Relaxed structures from a DFT study of AlI2 adsorbed on Mo(111)

They can include metastable forms and reference structures, such as a clean host or a free molecule. Learned potentials proposed many of the starting structures, and made any amorphous part.

A slab (AlI2Mo84), relaxed in rev-vdW-DF2 with the first 42 atoms held:
87
Lattice="11.7814 0 0 -5.8907 10.203 0 0 0 25" pbc="T T F"
Mo 9.257 0.486 6
Mo 1.683 1.943 6
Mo 5.891 3.401 6
Mo -1.683 4.859 6
Mo 2.525 6.316 6
Mo 6.732 7.774 6
Mo -0.841 9.231 6
Mo 6.732 0.972 6.909
Mo -0.841 2.429 6.909
Mo 3.366 3.887 6.909
Mo 7.574 5.344 6.909
Mo 0 6.802 6.909
Mo 4.208 8.26 6.909
Mo -3.366 9.717 6.909
Mo 0 0 7.818
Mo 4.208 1.458 7.818
Mo 8.415 2.915 7.818
Mo 0.842 4.373 7.818
Mo 5.049 5.83 7.818
Mo -2.525 7.288 7.818
Mo 1.683 8.745 7.818
Mo 9.257 0.486 8.727
Mo 1.683 1.943 8.727
Mo 5.891 3.401 8.727
Mo -1.683 4.859 8.727
Mo 2.525 6.316 8.727
Mo 6.732 7.774 8.727
Mo -0.841 9.231 8.727
Mo 6.732 0.972 9.636
Mo -0.841 2.429 9.636
Mo 3.366 3.887 9.636
Mo 7.574 5.344 9.636
Mo 0 6.802 9.636
Mo 4.208 8.26 9.636
Mo -3.366 9.717 9.636
Mo 0 0 10.545
Mo 4.208 1.458 10.545
Mo 8.415 2.915 10.545
Mo 0.842 4.373 10.545
Mo 5.049 5.83 10.545
Mo -2.525 7.288 10.545
Mo 1.683 8.745 10.545
Mo 9.261 0.489 11.466
Mo 1.682 1.942 11.47
Mo 5.891 3.392 11.468
Mo -1.685 4.86 11.469
Mo 2.522 6.314 11.456
Mo 6.739 7.776 11.467
Mo -0.849 9.234 11.467
Mo 6.727 0.965 12.392
Mo -0.842 2.424 12.403
Mo 3.371 3.875 12.396
Mo 7.572 5.342 12.393
Mo -0.01 6.804 12.395
Mo 4.213 8.261 12.393
Mo -3.366 9.715 12.402
Mo 5.055 5.83 13.24
Mo 1.679 8.752 13.244
Mo 4.196 1.469 13.301
Mo 8.403 2.913 13.287
Mo 0.836 4.372 13.281
Mo -2.513 7.284 13.302
Mo 5.878 10.186 13.294
Mo 2.538 6.332 14.159
Mo 9.236 0.467 14.267
Mo 1.659 1.935 14.293
Mo 5.869 3.42 14.282
Mo -1.686 4.848 14.293
Mo 6.728 7.755 14.27
Mo -0.83 9.232 14.274
Mo 6.723 0.965 15.019
Mo -0.876 2.392 15.018
Mo 7.561 5.344 15.021
Mo -3.371 9.707 15.019
Mo 3.355 3.92 15.06
Mo 0.032 6.807 15.062
Mo 4.186 8.227 15.055
Mo 4.178 1.45 15.748
Mo 8.396 2.908 15.735
Mo 0.823 4.36 15.748
Mo -2.53 7.278 15.749
Mo 5.875 10.179 15.745
Mo 5.122 5.825 15.861
Mo 1.656 8.82 15.857
Al 2.478 6.267 16.807
I 4.674 5.715 18.578
I 1.594 8.352 18.574

A slab (AlI2Mo84), relaxed in rev-vdW-DF2 with the first 42 atoms held:
87
Lattice="11.7814 0 0 -5.8907 10.203 0 0 0 25" pbc="T T F"
Mo 9.257 0.486 6
Mo 1.683 1.943 6
Mo 5.891 3.401 6
Mo -1.683 4.859 6
Mo 2.525 6.316 6
Mo 6.732 7.774 6
Mo -0.841 9.231 6
Mo 6.732 0.972 6.909
Mo -0.841 2.429 6.909
Mo 3.366 3.887 6.909
Mo 7.574 5.344 6.909
Mo 0 6.802 6.909
Mo 4.208 8.26 6.909
Mo -3.366 9.717 6.909
Mo 0 0 7.818
Mo 4.208 1.458 7.818
Mo 8.415 2.915 7.818
Mo 0.842 4.373 7.818
Mo 5.049 5.83 7.818
Mo -2.525 7.288 7.818
Mo 1.683 8.745 7.818
Mo 9.257 0.486 8.727
Mo 1.683 1.943 8.727
Mo 5.891 3.401 8.727
Mo -1.683 4.859 8.727
Mo 2.525 6.316 8.727
Mo 6.732 7.774 8.727
Mo -0.841 9.231 8.727
Mo 6.732 0.972 9.636
Mo -0.841 2.429 9.636
Mo 3.366 3.887 9.636
Mo 7.574 5.344 9.636
Mo 0 6.802 9.636
Mo 4.208 8.26 9.636
Mo -3.366 9.717 9.636
Mo 0 0 10.545
Mo 4.208 1.458 10.545
Mo 8.415 2.915 10.545
Mo 0.842 4.373 10.545
Mo 5.049 5.83 10.545
Mo -2.525 7.288 10.545
Mo 1.683 8.745 10.545
Mo 9.249 0.488 11.465
Mo 1.678 1.947 11.463
Mo 5.896 3.407 11.468
Mo -1.68 4.854 11.468
Mo 2.526 6.316 11.475
Mo 6.726 7.772 11.463
Mo -0.836 9.23 11.458
Mo -3.365 9.713 12.344
Mo 6.725 0.971 12.397
Mo -0.845 2.42 12.398
Mo 3.369 3.876 12.405
Mo 7.58 5.345 12.403
Mo -0.004 6.796 12.401
Mo 4.206 8.259 12.402
Mo 4.197 1.446 13.245
Mo -2.529 7.297 13.244
Mo 8.409 2.915 13.298
Mo 0.84 4.373 13.297
Mo 5.044 5.829 13.298
Mo 1.677 8.744 13.295
Mo 5.885 10.202 13.269
Mo 1.681 1.942 14.244
Mo 6.732 7.767 14.247
Mo -0.849 9.228 14.238
Mo 9.255 0.484 14.281
Mo 5.875 3.385 14.268
Mo -1.691 4.868 14.274
Mo 2.522 6.311 14.3
Mo 6.688 0.972 15.026
Mo -0.837 2.418 15.023
Mo 3.375 3.845 15.033
Mo 7.586 5.361 15.029
Mo -0.041 6.811 15.029
Mo 4.221 8.269 15.03
Mo -3.356 9.708 15.003
Mo 8.407 2.904 15.738
Mo 0.836 4.37 15.736
Mo 5.045 5.823 15.738
Mo 1.684 8.747 15.735
Mo 4.197 1.425 15.846
Mo -2.52 7.304 15.842
Mo -5.882 10.194 15.784
Al -3.82 9.79 17.571
I 3.749 1.455 18.632
I -2.959 7.426 18.626
